Relaxed surfaces of Cu3VS4 (I-42m)

Miller indices refer to the conventional cell with roughly a = 5.2 Å, c = 10.5 Å. A slab's termination, or an adsorbate's site, needn't be the most stable one. Unless it was free, the lattice is the bulk crystal's, which may come from another functional.

A (001) slab (9 Cu, 12 S and 3 V atoms), relaxed in r2SCAN+rVV10:
24
Lattice="5.2195 0 0 0 5.2195 0 0 0 29.9878" pbc="T T F"
S 3.779 1.326 8.508
S 1.44 3.893 8.508
Cu 0 2.61 9.614
Cu 0 0 9.743
V 2.61 2.61 9.78
S 1.379 1.312 11.102
S 3.841 3.907 11.102
Cu 0 2.61 12.379
Cu 2.61 0 12.517
S 3.973 1.287 13.731
S 1.246 3.933 13.731
V 0 0 14.994
Cu 2.61 2.61 14.994
S 1.246 1.287 16.257
S 3.973 3.933 16.257
Cu 2.61 0 17.471
Cu 0 2.61 17.609
S 3.841 1.312 18.886
S 1.379 3.907 18.886
Cu 0 0 20.245
V 2.61 2.61 20.208
Cu 0 2.61 20.374
S 1.44 1.326 21.479
S 3.779 3.893 21.479

A (101) slab (18 Cu, 24 S and 6 V atoms), relaxed in r2SCAN+rVV10:
48
Lattice="5.2195 0 0 0 11.5338 0 0 0 28.5234" pbc="T T F"
S 1.092 4.033 7.846
S 3.82 9.716 7.869
S 3.849 6.104 8.777
S 1.564 0.495 8.943
Cu 4.779 8.052 9.038
Cu 2.134 2.653 9.154
Cu 0.056 10.463 9.388
V 5.19 4.578 9.534
V 2.677 10.278 9.609
S 4.038 2.81 10.217
S 1.43 8.538 10.182
Cu 0.201 1.105 10.731
Cu 2.794 6.694 10.655
S 1.262 5.139 11.26
S 3.935 10.922 11.319
Cu 2.643 3.435 11.909
Cu 0.035 9.116 11.944
S 3.884 7.396 12.521
S 1.332 1.685 12.597
Cu 0.035 5.678 13.079
Cu 2.675 11.504 13.163
S 3.978 3.915 13.721
S 1.426 9.688 13.661
V 2.658 7.967 14.241
V 0.049 2.248 14.283
S 1.368 6.299 14.802
S 4.036 0.527 14.862
Cu 2.644 4.536 15.445
Cu 0.065 10.245 15.36
S 3.942 8.53 15.927
S 1.275 2.819 16.002
Cu 2.645 1.099 16.58
Cu 0.033 6.779 16.614
S 1.325 10.826 17.204
S 3.872 5.075 17.263
Cu 2.81 9.11 17.792
Cu 0.184 3.52 17.869
S 4.04 1.677 18.342
S 1.429 7.405 18.307
V 0.067 11.47 18.915
V 2.58 5.636 18.989
Cu 2.666 11.285 19.135
Cu 4.743 7.562 19.37
Cu 2.169 2.163 19.486
S 4.174 9.719 19.581
S 1.24 4.11 19.746
S 1.211 0.498 20.655
S 3.702 6.182 20.678

A (110) slab (9 Cu, 12 S and 3 V atoms), relaxed in r2SCAN+rVV10:
24
Lattice="6.3299 0 0 -2.026 5.9969 0 0 0 25.6323" pbc="T T F"
S 3.192 2.63 7.246
Cu 4.408 1.738 8.817
S 2.086 5.387 8.931
S 0.274 2.24 9.022
V 2.224 3.199 9.016
Cu 6.066 0.12 9.757
Cu 3.328 0.138 10.928
S 3.285 2.446 10.859
Cu -0.785 2.965 10.919
S -0.793 5.251 11.097
V 0.144 0.075 12.816
S 0.237 2.257 12.816
Cu 2.313 3.188 12.816
S 2.35 5.444 12.816
S -0.793 5.251 14.535
Cu 3.328 0.138 14.704
Cu -0.785 2.965 14.713
S 3.285 2.446 14.773
Cu 6.066 0.12 15.875
S 0.274 2.24 16.61
V 2.224 3.199 16.616
S 2.086 5.387 16.701
Cu 4.408 1.738 16.816
S 3.192 2.63 18.386

A (105) slab (18 Cu, 24 S and 6 V atoms), relaxed in r2SCAN+rVV10 with the first 19 atoms held:
48
Lattice="5.2195 0 0 -2.6098 14.0256 0 0 0 27.404" pbc="T T F"
S 1.345 2.982 11.542
Cu 2.61 12.941 11.788
S -1.264 8.874 12.035
Cu 2.61 4.714 12.267
S 3.874 0.63 12.469
V 0 10.513 12.745
S 1.264 6.37 13.021
Cu 0 2.286 13.224
S -1.264 12.152 13.455
Cu 2.61 8.085 13.702
S 3.955 4.018 13.949
Cu 0 13.884 14.18
S 1.264 9.799 14.383
V 0 5.657 14.659
S 1.264 1.514 14.935
Cu 2.61 11.456 15.137
S -1.264 7.296 15.369
Cu 2.61 3.229 15.616
S 1.345 13.187 15.862
S 3.681 6.661 7.169
S 1.362 4.443 8.199
Cu -0.024 6.141 8.668
V 2.57 6.107 8.845
S 3.818 2.054 9.215
S 1.313 7.893 9.312
Cu -0.042 3.721 9.868
S -1.33 13.825 9.992
S 3.875 5.534 10.596
V 2.591 1.361 10.739
Cu 2.007 9.059 11.03
S 1.294 11.163 11.091
Cu 0.117 7.228 11.194
Cu -0.059 12.87 11.524
Cu -0.082 3.28 15.819
Cu 0.179 8.898 16.193
S 1.27 4.972 16.344
Cu 2.053 7.049 16.403
V -0.017 0.791 16.66
Cu 2.591 0.738 16.806
S -1.438 10.494 16.882
S 3.938 2.406 17.485
Cu 2.573 12.334 17.661
S 1.218 8.117 18.119
S 1.13 0.091 18.332
V 2.539 9.837 18.635
Cu -0.067 9.947 18.67
S 1.357 11.516 19.352
S -1.484 9.24 20.229

A (112) slab (12 Cu, 16 S and 4 V atoms), relaxed in r2SCAN+rVV10 with the first 8 atoms held:
32
Lattice="6.3299 0 0 0 7.3815 0 0 0 26.4795" pbc="T T F"
S 2.009 3.691 13.203
S 1.942 0 13.296
S 5.179 1.788 13.277
S 5.179 5.593 13.277
V 6.204 0 14.013
Cu 3.039 1.845 14.013
Cu 6.204 3.691 14.013
Cu 3.039 5.536 14.013
S 3.382 1.787 7.077
S 3.382 5.595 7.077
S 0.038 0 7.327
V 4.308 0 7.947
Cu 3.57 3.691 8.198
Cu 1.583 1.343 8.266
Cu 1.583 6.039 8.266
S 4.156 0 10.155
S 0.958 1.92 10.306
S 4.098 3.691 10.349
S 0.958 5.461 10.306
Cu 2.015 0 10.983
Cu 5.153 1.813 11.017
V 2.021 3.691 11.022
Cu 5.153 5.568 11.017
Cu 4.006 0 16.238
S 6.171 0 16.232
S 3.026 1.924 16.323
S 6.092 3.691 16.307
S 3.026 5.458 16.323
Cu 0.884 1.864 16.428
Cu 0.884 5.517 16.428
V 4.059 3.691 17.14
S 4.092 3.691 19.161

A (213) slab (18 Cu, 24 S and 6 V atoms), relaxed in r2SCAN+rVV10 with the first 19 atoms held:
48
Lattice="6.3299 0 0 2.1519 11.4711 0 0 0 27.4973" pbc="T T F"
S 4.094 2.182 11.624
Cu 5.191 0.214 11.834
S 1.001 3.913 12.074
V 2.026 1.995 12.316
S 4.161 5.769 12.499
Cu 5.191 3.776 12.799
S 7.331 7.586 13.068
Cu 2.026 5.557 13.281
S 4.094 9.307 13.554
Cu 5.191 7.339 13.764
S 7.331 11.038 14.003
V 2.026 9.12 14.246
S 2.009 1.423 14.429
Cu 5.191 10.901 14.728
S 5.179 3.24 14.998
Cu 6.204 1.211 15.211
S 1.942 4.961 15.483
Cu 3.039 2.992 15.693
S 5.179 6.692 15.933
S 5.447 9.33 7.103
S 8.405 11.086 7.685
S 3.252 1.285 7.938
Cu 3.52 9.519 8.254
V 6.376 10.839 8.375
S 3.378 4.869 8.946
Cu 1.473 0.588 9.018
Cu 5.549 8.353 9.102
Cu 3.483 2.742 9.579
S 6.321 6.353 9.693
S 3.174 8.226 10.075
Cu 1.654 4.936 10.267
V 4.241 6.287 10.363
S 6.372 10.138 10.504
Cu 7.358 8.06 10.873
S 0.981 0.45 11.154
Cu 4.19 9.903 11.332
Cu 3.016 6.752 16.024
V 6.201 4.78 16.203
S 1.99 8.615 16.405
Cu 6.134 8.591 16.43
Cu 2.993 10.434 17.005
S 5.165 10.457 16.984
S 6.165 0.81 17.481
S 3.104 2.531 17.928
Cu 0.932 2.665 17.943
V 4.052 0.596 18.161
S 6.141 4.486 18.271
S 4.051 0.084 20.113

A (213) slab (27 Cu, 36 S and 9 V atoms), relaxed in r2SCAN+rVV10 with the first 17 atoms held:
72
Lattice="6.3299 0 0 2.1519 11.4711 0 0 0 33.2857" pbc="T T F"
Cu 5.191 10.901 14.728
S 5.179 3.24 14.998
Cu 6.204 1.211 15.211
S 1.942 4.961 15.483
Cu 3.039 2.992 15.693
S 5.179 6.692 15.933
V 6.204 4.774 16.175
S 2.009 8.548 16.358
Cu 3.039 6.555 16.658
S 5.179 10.365 16.927
Cu 6.204 8.336 17.14
S 6.12 0.615 17.413
Cu 3.039 10.117 17.623
S 3.027 2.346 17.862
V 4.052 0.427 18.105
S 6.187 4.202 18.288
Cu 0.887 2.209 18.587
S 5.501 9.358 7.103
S 2.118 11.13 7.685
S 3.296 1.315 7.983
Cu 3.568 9.56 8.235
V 6.423 10.865 8.382
Cu 1.505 0.614 9.042
S 3.333 4.852 8.963
Cu 5.585 8.378 9.106
Cu 3.495 2.746 9.659
S 6.334 6.354 9.672
S 3.185 8.242 10.025
Cu 1.649 4.925 10.349
V 4.242 6.303 10.309
S 6.427 10.154 10.506
Cu 7.387 8.054 10.868
S 1.004 0.463 11.174
Cu 4.234 9.915 11.266
S 4.12 2.165 11.696
Cu 5.224 0.208 11.896
S 0.938 3.895 12.136
V 2.036 2.003 12.343
S 4.14 5.822 12.443
Cu 5.118 3.847 12.826
S 7.34 7.596 13.064
Cu 2.019 5.557 13.277
S 4.118 9.323 13.49
Cu 5.195 7.349 13.766
S 7.34 11.018 14.033
V 2.066 9.114 14.25
S 2.009 1.419 14.435
S 3.029 6.018 18.847
Cu 4.052 3.989 19.091
S 6.129 7.772 19.333
Cu 7.213 5.784 19.563
S 3.022 9.475 19.797
V 4.057 7.566 20.015
S 6.221 11.318 20.203
Cu 7.23 9.308 20.634
S 0.851 1.65 20.787
Cu 4.08 11.105 21.03
S 3.99 3.19 21.219
Cu 5.132 1.241 21.694
Cu 4.988 5.045 21.717
S 7.176 5.126 21.74
V 1.906 3.206 21.947
S 4.041 6.96 22.15
Cu 1.851 7.012 22.205
Cu 5.032 8.8 22.715
S 7.206 8.842 22.865
S 4.062 10.657 23.271
Cu 3.019 1.051 23.662
S 5.181 0.914 23.905
S 1.859 2.853 24.004
V 1.966 10.439 24.008
S 2.052 9.871 25.941

A (213) slab (18 Cu, 24 S and 6 V atoms), relaxed in r2SCAN+rVV10 with the first 18 atoms held:
48
Lattice="6.3299 0 0 2.1519 11.4711 0 0 0 25.8673" pbc="T T F"
Cu 7.343 8.122 10.869
S 1.001 0.461 11.139
Cu 4.178 9.904 11.352
S 4.094 2.182 11.624
Cu 5.191 0.214 11.834
S 1.001 3.913 12.074
V 2.026 1.995 12.316
S 4.161 5.769 12.499
Cu 5.191 3.776 12.799
S 7.331 7.586 13.068
Cu 2.026 5.557 13.281
S 4.094 9.307 13.554
Cu 5.191 7.339 13.764
S 7.331 11.038 14.003
V 2.026 9.12 14.246
S 2.009 1.423 14.429
Cu 5.191 10.901 14.728
S 5.179 3.24 14.998
S 5.349 9.338 7.101
S 8.296 11.075 7.63
S 3.149 1.232 8.246
Cu 3.45 9.609 8.247
V 6.302 10.821 8.387
S 6.357 3.045 8.528
Cu 0.971 1.088 8.902
Cu 5.46 8.35 9.085
S 3.246 4.801 9.222
Cu 4.352 2.799 9.378
Cu 1.11 4.414 9.831
S 6.25 6.401 9.782
S 3.116 8.288 10.05
V 4.156 6.338 10.367
S 6.335 10.134 10.541
Cu 6.264 1.2 15.244
S 1.884 4.976 15.45
Cu 2.978 3.098 15.718
Cu 2.986 6.791 15.897
S 5.159 6.775 15.997
V 6.151 4.839 16.21
Cu 6.135 8.722 16.264
S 1.993 8.652 16.426
V 4.046 0.968 16.606
Cu 3.021 10.542 16.802
S 5.19 10.525 17.07
S 6.019 0.744 17.555
Cu 0.918 2.581 17.767
S 3.096 2.396 17.891
S 6.135 4.39 18.256
